Relaxed structures from a DFT study of the fcc Cu(111) / Al3-terminated C15 Al2Ca(111) junction

They can include metastable forms and reference structures, such as a clean host or a free molecule. Learned potentials proposed many of the starting structures, and made any amorphous part.

One of the parted halves (Al44Ca16), relaxed in r2SCAN with the first 24 atoms held:
60
Lattice="11.1553 0 0 -5.5776 9.6607 0 0 0 33" pbc="T T F"
Ca 3.15 2.832 22.95
Ca 8.728 2.832 22.95
Ca 0.362 7.662 22.95
Ca 5.939 7.662 22.95
Al 0.362 4.442 23.529
Al 5.939 4.442 23.529
Al -2.427 9.272 23.529
Al 3.15 9.272 23.529
Ca 0.362 1.222 24.109
Ca 5.939 1.222 24.109
Ca -2.427 6.052 24.109
Ca 3.15 6.052 24.109
Al 3.15 1.222 25.848
Al 8.728 1.222 25.848
Al -1.033 3.637 25.848
Al 1.756 3.637 25.848
Al 4.545 3.637 25.848
Al 7.334 3.637 25.848
Al 0.362 6.052 25.848
Al 5.939 6.052 25.848
Al -3.822 8.467 25.848
Al -1.033 8.467 25.848
Al 1.756 8.467 25.848
Al 4.545 8.467 25.848
Al -1.033 2.024 16.603
Al 1.759 2.028 16.604
Al 4.543 2.028 16.605
Al 7.333 2.025 16.605
Al -2.425 4.435 16.601
Al 3.15 4.436 16.603
Al -3.827 6.858 16.602
Al -1.034 6.858 16.603
Al 1.757 6.856 16.6
Al 4.546 6.858 16.606
Al -5.217 9.267 16.602
Al 0.361 9.264 16.602
Ca 0.363 4.441 18.171
Ca 5.941 4.44 18.174
Ca -2.426 9.271 18.173
Ca 3.15 9.271 18.173
Al 0.361 1.218 18.892
Al 5.938 1.216 18.892
Al -2.429 6.048 18.89
Al 3.151 6.049 18.892
Ca 3.149 2.83 19.509
Ca 8.729 2.829 19.504
Ca 0.361 7.657 19.507
Ca 5.938 7.66 19.509
Al 1.758 0.414 21.202
Al 4.543 0.414 21.202
Al 7.336 0.415 21.201
Al 10.12 0.414 21.201
Al 0.361 2.832 21.202
Al 5.94 2.832 21.203
Al -1.032 5.244 21.202
Al 1.755 5.244 21.203
Al 4.547 5.244 21.203
Al 7.332 5.243 21.201
Al -2.427 7.662 21.202
Al 3.15 7.663 21.202
